Relaxed crystal structures

MgZn2Se3 (Imm2), relaxed in HSE06:
{"group": "Imm2", "cell": {"a": 4.087, "b": 12.28, "c": 5.787}, "sites": [["Mg", "2a", 0, 0, 0], ["Zn", "4d", 0, 0.3317, 0.001], ["Se", "2b", 0, 0.5, 0.2353], ["Se", "4d", 0, 0.1711, 0.2578]]}

Mg3TeSe2 (Cc), relaxed in HSE06:
{"group": "Cc", "cell": {"a": 7.487, "b": 12.983, "c": 7.479, "beta": 109.31}, "sites": [["Mg", "4a", 0, 0.0825, 0], ["Mg", "4a", 0.026, 0.2392, 0.5017], ["Mg", "4a", 0.0308, 0.4058, 0.022], ["Te", "4a", 0.3933, 0.086, 0.1308], ["Se", "4a", 0.3928, 0.2542, 0.6337], ["Se", "4a", 0.3945, 0.4175, 0.1331]]}
